Relaxed structures from a DFT study of the etch step (*N)SnF3 + HF(g) + H2O(g) → *NH + H2O(g) + SnF4(g) (HF breaking the last Sn-N back bond, with H2O as the proton's relay; once the site has reacted with 2 HF; Sn in place of the reacting Si atom; the site also has a dative bond to *NH; the site also has a dative bond to *NH2) on β-Si3N4(0001) with 6.0 NH2 and 6.0 NH per nm²

They can include metastable forms, forms that only their symmetry keeps from distorting, and reference structures, such as a clean host or a free molecule. Many lattices were held, and may come from another functional. Learned potentials proposed many of the starting structures, and made any amorphous part.

A slab (4 F, 48 H, 68 N, 1 O, 44 Si and 1 Sn atoms), relaxed in r2SCAN+rVV10 with the first 60 atoms held:
166
Lattice="13.1581 0 0 -6.5791 11.3953 0 0 0 25" pbc="T T F"
H 10.907 0.976 6
H 6.859 1.361 6
H 1.971 1.461 6
H 4.328 4.775 6
H 0.28 5.159 6
H 8.55 5.26 6
H -2.251 8.573 6
H 6.859 8.958 6
H 1.971 9.058 6
H 4.546 1.866 6.36
H -0.657 2.727 6.36
H 9.269 3.005 6.359
H -2.033 5.664 6.36
H 5.922 6.525 6.36
H 2.689 6.803 6.359
H 4.546 9.463 6.36
H -0.657 10.323 6.36
H -3.89 10.602 6.359
N 8.772 0 7.197
Si 10.487 0.212 7.197
Si 7.731 1.379 7.197
Si 1.52 2.207 7.197
N -0.203 2.392 7.197
N 4.609 2.426 7.197
N 8.752 2.779 7.197
N 2.193 3.798 7.197
Si 3.908 4.011 7.197
Si 1.152 5.177 7.197
Si 8.099 6.006 7.197
N -1.97 6.225 7.197
N 6.376 6.191 7.197
N 2.173 6.577 7.197
N -4.386 7.597 7.197
Si -2.672 7.809 7.197
Si 7.731 8.975 7.197
Si 1.52 9.804 7.197
N -0.203 9.989 7.197
N 4.609 10.023 7.197
N -4.406 10.375 7.197
N 4.386 0 8.649
N 10.985 1.02 8.649
N 1.97 1.372 8.649
N 6.783 1.406 8.649
Si 5.059 1.591 8.649
Si -1.152 2.42 8.649
Si 9.251 3.586 8.649
N -2.193 3.799 8.649
N 4.406 4.818 8.649
N 0.203 5.205 8.649
N 8.549 5.171 8.649
Si -1.52 5.389 8.649
Si 5.427 6.218 8.649
Si 2.672 7.384 8.649
N 4.386 7.597 8.649
N -2.173 8.617 8.649
N 1.97 8.969 8.649
N 6.782 9.003 8.649
Si 5.059 9.188 8.649
Si -1.152 10.017 8.649
Si -3.908 11.183 8.649
N 8.778 0.002 10.123
Si 10.494 0.199 10.108
Si 7.735 1.385 10.108
Si 1.495 2.216 10.102
N -0.229 2.408 10.12
N 4.599 2.409 10.092
N 8.749 2.789 10.087
Si 3.926 4.003 10.111
Si 1.157 5.188 10.123
Si 8.079 6.011 10.097
N -1.93 6.236 10.083
N 6.358 6.196 10.079
N 2.176 6.586 10.097
N -4.381 7.59 10.118
Si -2.661 7.808 10.104
Si 7.737 8.967 10.098
Si 1.51 9.808 10.101
N -0.21 9.991 10.084
N 4.632 10.022 10.092
N -4.369 10.349 10.077
N 2.198 3.78 10.206
Si -1.275 2.474 11.515
Si 9.19 3.625 11.541
N 10.9 3.861 11.548
N 4.396 4.827 11.55
N 8.494 5.188 11.549
Si -1.511 5.418 11.544
Si 5.413 6.235 11.535
Si 2.677 7.423 11.549
N -2.158 8.605 11.547
Si -3.814 11.079 11.542
N 4.426 0.013 11.598
H 0.864 0.685 11.583
N 11.002 1.005 11.575
N 1.763 1.197 11.566
N 6.803 1.43 11.558
Si 5.096 1.602 11.556
N 0.228 5.178 11.598
N 4.388 7.618 11.613
N 1.939 8.976 11.553
N 6.811 9.04 11.554
Si 5.09 9.199 11.56
Si -1.14 9.995 11.551
N 4.501 2.459 12.883
N 8.733 2.741 12.919
N -2.013 6.273 12.914
N 6.436 6.317 12.884
N 2.213 6.545 12.936
N -0.16 10.014 12.938
N 4.534 10.041 12.924
N -4.264 10.212 12.905
Si 10.449 0.203 13.047
Si 8.109 6.024 13.017
Si -2.679 7.848 13.046
Si 7.749 8.956 13.03
Si 1.534 9.815 13.027
N 8.748 0.015 13.142
Si 7.696 1.386 13.062
N -0.49 2.641 13.074
Si 3.996 4.065 13.059
Si 1.138 5.252 13.089
N -4.373 7.588 13.151
H -0.559 3.599 13.448
N 2.232 3.883 13.514
H -2.353 5.649 13.644
H 2.96 6.509 13.637
H 6.106 7.013 13.557
H 4.185 9.403 13.638
H -0.518 10.674 13.63
Sn 1.387 1.897 13.719
H -1.132 2.119 13.731
H 9.224 3.052 13.748
F 0.271 0.245 13.754
H 4.429 1.927 13.753
H -3.974 10.678 13.761
H 5.461 5.356 14.209
N 4.53 4.997 14.376
N 8.585 5.17 14.44
N 6.757 8.89 14.426
N 2.099 9.004 14.432
F 2.885 0.941 14.534
N 10.94 1.01 14.493
N 6.752 1.318 14.471
N 0.112 5.213 14.454
N -2.139 8.483 14.539
H 2.361 3.982 14.604
H -0.542 5.965 14.614
H 1.798 8.063 14.64
H -1.169 8.767 14.586
H 6.229 9.727 14.633
H 8.008 4.39 14.734
H 6.069 1.981 14.88
H 11.778 0.697 14.969
H -2.709 9.16 15.026
H 10.223 1.289 15.147
H 7.13 0.743 15.212
H 4.6 4.382 15.201
H 8.744 5.781 15.232
H 0.502 4.85 15.317
H 7.227 8.551 15.256
H 2.167 9.564 15.271
F 0.605 2.257 15.512
F 4.85 2.749 15.819
H 3.519 3.271 16.171
O 2.62 3.766 16.182
H 1.956 3.097 16.405

A slab (4 F, 48 H, 68 N, 1 O, 44 Si and 1 Sn atoms), relaxed in r2SCAN+rVV10 with the first 60 atoms held:
166
Lattice="13.1581 0 0 -6.5791 11.3953 0 0 0 25" pbc="T T F"
H 10.907 0.976 6
H 6.859 1.361 6
H 1.971 1.461 6
H 4.328 4.775 6
H 0.28 5.159 6
H 8.55 5.26 6
H -2.251 8.573 6
H 6.859 8.958 6
H 1.971 9.058 6
H 4.546 1.866 6.36
H -0.657 2.727 6.36
H 9.269 3.005 6.359
H -2.033 5.664 6.36
H 5.922 6.525 6.36
H 2.689 6.803 6.359
H 4.546 9.463 6.36
H -0.657 10.323 6.36
H -3.89 10.602 6.359
N 8.772 0 7.197
Si 10.487 0.212 7.197
Si 7.731 1.379 7.197
Si 1.52 2.207 7.197
N -0.203 2.392 7.197
N 4.609 2.426 7.197
N 8.752 2.779 7.197
N 2.193 3.798 7.197
Si 3.908 4.011 7.197
Si 1.152 5.177 7.197
Si 8.099 6.006 7.197
N -1.97 6.225 7.197
N 6.376 6.191 7.197
N 2.173 6.577 7.197
N -4.386 7.597 7.197
Si -2.672 7.809 7.197
Si 7.731 8.975 7.197
Si 1.52 9.804 7.197
N -0.203 9.989 7.197
N 4.609 10.023 7.197
N -4.406 10.375 7.197
N 4.386 0 8.649
N 10.985 1.02 8.649
N 1.97 1.372 8.649
N 6.783 1.406 8.649
Si 5.059 1.591 8.649
Si -1.152 2.42 8.649
Si 9.251 3.586 8.649
N -2.193 3.799 8.649
N 4.406 4.818 8.649
N 0.203 5.205 8.649
N 8.549 5.171 8.649
Si -1.52 5.389 8.649
Si 5.427 6.218 8.649
Si 2.672 7.384 8.649
N 4.386 7.597 8.649
N -2.173 8.617 8.649
N 1.97 8.969 8.649
N 6.782 9.003 8.649
Si 5.059 9.188 8.649
Si -1.152 10.017 8.649
Si -3.908 11.183 8.649
N 8.78 0.01 10.131
Si 10.501 0.205 10.113
Si 7.737 1.392 10.1
Si 1.511 2.203 10.103
N -0.218 2.4 10.12
N 4.628 2.426 10.084
N 8.764 2.789 10.094
Si 3.919 4.002 10.112
Si 1.161 5.189 10.111
Si 8.081 6.001 10.1
N -1.949 6.219 10.086
N 6.355 6.172 10.093
N 2.176 6.592 10.093
N 8.771 7.584 10.111
Si -2.671 7.801 10.099
Si 7.738 8.972 10.097
Si 1.506 9.815 10.099
N -0.216 9.99 10.092
N 4.623 10.019 10.093
N -4.397 10.369 10.089
N 2.195 3.798 10.188
N 1.998 1.339 11.481
Si 5.071 1.577 11.533
Si -1.521 5.396 11.544
Si 2.686 7.433 11.527
N -2.187 8.605 11.546
N 1.955 8.987 11.546
N 6.795 8.976 11.538
Si 5.093 9.188 11.547
N 11.011 0.991 11.595
N 6.791 1.431 11.551
Si -1.173 2.41 11.566
Si 9.237 3.605 11.551
N -2.197 3.804 11.622
N 4.383 4.818 11.579
N 0.22 5.197 11.583
N 8.523 5.17 11.55
Si 5.415 6.219 11.554
N 4.395 7.608 11.618
Si -1.166 9.994 11.554
Si -3.9 11.16 11.554
N -2.181 11.387 11.635
H 2.44 1.96 12.151
N 4.474 2.453 12.87
N 8.745 2.718 12.925
N 6.417 6.222 12.932
N -2.062 6.263 12.894
N 2.214 6.57 12.907
N -0.164 9.986 12.934
N 4.583 10.04 12.932
N -4.443 10.319 12.925
Si 10.446 0.177 13.047
Si 7.707 1.359 13.019
Si 8.114 6.016 13.011
Si -2.71 7.842 13.028
Si 7.706 8.963 13.022
Si 1.526 9.789 13.028
Si 3.959 4.049 13.068
Si 1.089 5.324 13.068
N 8.752 7.601 13.134
N -0.389 2.527 13.191
N 2.164 11.388 13.153
H -0.546 3.503 13.49
H 4.122 1.819 13.59
N 2.185 3.972 13.6
H -2.426 5.636 13.611
H 2.911 6.62 13.646
H 6.086 6.909 13.613
H -0.529 10.626 13.639
H 9.363 2.888 13.709
H 4.301 9.4 13.672
H -1.137 2.053 13.774
H -4.254 10.836 13.779
F 2.811 1.082 14.394
N 6.705 1.316 14.411
N 8.662 5.191 14.426
N 0.071 5.382 14.417
H -0.665 6.073 14.422
N 6.727 8.875 14.439
N 2.081 8.979 14.44
N 10.933 0.949 14.507
H 2.364 4.37 14.535
N 4.51 4.857 14.478
H 5.482 5.133 14.497
N -2.19 8.496 14.521
H 6.017 2.034 14.581
H -1.22 8.777 14.579
Sn 1.217 2.22 14.703
H 8.213 4.326 14.694
H 1.708 8.072 14.68
H 6.266 9.737 14.703
H 11.771 0.639 14.998
H -2.772 9.199 14.956
F 0.448 0.453 15.148
H 10.231 1.265 15.159
H 8.81 5.787 15.231
H 7.253 8.535 15.236
H 7.094 0.952 15.269
H 2.177 9.554 15.267
H 4.22 4.447 15.36
H 0.463 5.25 15.352
F -0.171 2.961 15.871
F 2.437 2.978 16.117
H 1.768 4.367 16.941
O 1.404 5.259 17.097
H 0.6 5.084 17.597

A slab (4 F, 48 H, 68 N, 1 O, 44 Si and 1 Sn atoms), relaxed in r2SCAN+rVV10 with the first 60 atoms held:
166
Lattice="13.1581 0 0 -6.5791 11.3953 0 0 0 25" pbc="T T F"
H 10.907 0.976 6
H 6.859 1.361 6
H 1.971 1.461 6
H 4.328 4.775 6
H 0.28 5.159 6
H 8.55 5.26 6
H -2.251 8.573 6
H 6.859 8.958 6
H 1.971 9.058 6
H 4.546 1.866 6.36
H -0.657 2.727 6.36
H 9.269 3.005 6.359
H -2.033 5.664 6.36
H 5.922 6.525 6.36
H 2.689 6.803 6.359
H 4.546 9.463 6.36
H -0.657 10.323 6.36
H -3.89 10.602 6.359
N 8.772 0 7.197
Si 10.487 0.212 7.197
Si 7.731 1.379 7.197
Si 1.52 2.207 7.197
N -0.203 2.392 7.197
N 4.609 2.426 7.197
N 8.752 2.779 7.197
N 2.193 3.798 7.197
Si 3.908 4.011 7.197
Si 1.152 5.177 7.197
Si 8.099 6.006 7.197
N -1.97 6.225 7.197
N 6.376 6.191 7.197
N 2.173 6.577 7.197
N -4.386 7.597 7.197
Si -2.672 7.809 7.197
Si 7.731 8.975 7.197
Si 1.52 9.804 7.197
N -0.203 9.989 7.197
N 4.609 10.023 7.197
N -4.406 10.375 7.197
N 4.386 0 8.649
N 10.985 1.02 8.649
N 1.97 1.372 8.649
N 6.783 1.406 8.649
Si 5.059 1.591 8.649
Si -1.152 2.42 8.649
Si 9.251 3.586 8.649
N -2.193 3.799 8.649
N 4.406 4.818 8.649
N 0.203 5.205 8.649
N 8.549 5.171 8.649
Si -1.52 5.389 8.649
Si 5.427 6.218 8.649
Si 2.672 7.384 8.649
N 4.386 7.597 8.649
N -2.173 8.617 8.649
N 1.97 8.969 8.649
N 6.782 9.003 8.649
Si 5.059 9.188 8.649
Si -1.152 10.017 8.649
Si -3.908 11.183 8.649
N 8.78 0.009 10.129
Si 10.501 0.205 10.111
Si 7.737 1.392 10.099
Si 1.511 2.203 10.103
N -0.217 2.399 10.119
N 4.629 2.426 10.084
N 8.765 2.788 10.094
Si 3.918 4.001 10.112
Si 1.16 5.188 10.114
Si 8.081 6.001 10.099
N -1.946 6.219 10.088
N 6.354 6.171 10.094
N 2.174 6.592 10.095
N 8.772 7.583 10.11
Si -2.671 7.801 10.099
Si 7.739 8.971 10.096
Si 1.506 9.816 10.097
N -0.216 9.989 10.092
N 4.623 10.018 10.092
N -4.398 10.37 10.089
N 2.195 3.797 10.188
N 1.999 1.341 11.484
N 6.792 1.43 11.549
Si 5.073 1.576 11.533
Si 9.237 3.606 11.55
N 8.523 5.17 11.549
Si -1.518 5.397 11.547
Si 2.684 7.432 11.53
N -2.187 8.604 11.546
N 1.957 8.988 11.544
N 6.793 8.972 11.535
Si 5.092 9.186 11.545
N 11.011 0.992 11.592
Si -1.175 2.411 11.563
N -2.197 3.805 11.623
N 4.38 4.819 11.58
N 0.222 5.194 11.589
Si 5.414 6.218 11.555
N 4.393 7.607 11.621
Si -1.166 9.992 11.555
Si -3.901 11.159 11.555
N -2.181 11.387 11.636
H 2.458 1.962 12.141
N 4.482 2.454 12.871
N 8.742 2.721 12.924
N 6.415 6.215 12.934
N -2.053 6.264 12.901
N 2.205 6.575 12.913
N -0.164 9.982 12.934
N 4.585 10.04 12.929
N -4.444 10.312 12.921
Si 10.447 0.176 13.042
Si 7.709 1.36 13.017
Si 8.112 6.012 13.011
Si -2.709 7.841 13.029
Si 7.705 8.957 13.019
Si 1.527 9.793 13.022
Si 3.959 4.048 13.067
Si 1.091 5.321 13.076
N 8.752 7.596 13.131
N 2.166 11.39 13.142
N -0.393 2.523 13.188
H -0.547 3.498 13.491
H 4.129 1.82 13.591
N 2.183 3.963 13.593
H -2.416 5.638 13.618
H 6.084 6.903 13.615
H -0.529 10.619 13.641
H 9.348 2.906 13.715
H 2.891 6.643 13.661
H 4.306 9.401 13.67
H -1.141 2.044 13.77
H -4.255 10.826 13.777
F 2.82 1.071 14.375
N 6.714 1.309 14.414
N 8.658 5.19 14.428
N 0.084 5.37 14.438
N 6.724 8.867 14.434
N 2.093 9.004 14.444
N 10.935 0.941 14.504
H 2.359 4.34 14.537
N 4.501 4.853 14.486
H 5.473 5.128 14.51
H -0.651 6.062 14.455
N -2.2 8.501 14.522
H 6.026 2.024 14.598
H -1.23 8.775 14.593
Sn 1.214 2.193 14.68
H 8.197 4.336 14.707
H 1.689 8.123 14.729
H 6.266 9.731 14.697
H -2.783 9.208 14.949
H 11.769 0.629 14.998
F 0.46 0.416 15.105
H 10.24 1.287 15.148
H 8.816 5.792 15.226
H 7.253 8.53 15.232
H 2.22 9.614 15.241
H 7.105 0.929 15.263
H 4.216 4.419 15.359
H 0.461 5.217 15.378
F -0.224 2.869 15.851
F 2.413 2.954 16.096
H 0.192 4.301 17.173
H 1.675 4.33 17.159
O 0.922 4.93 17.274
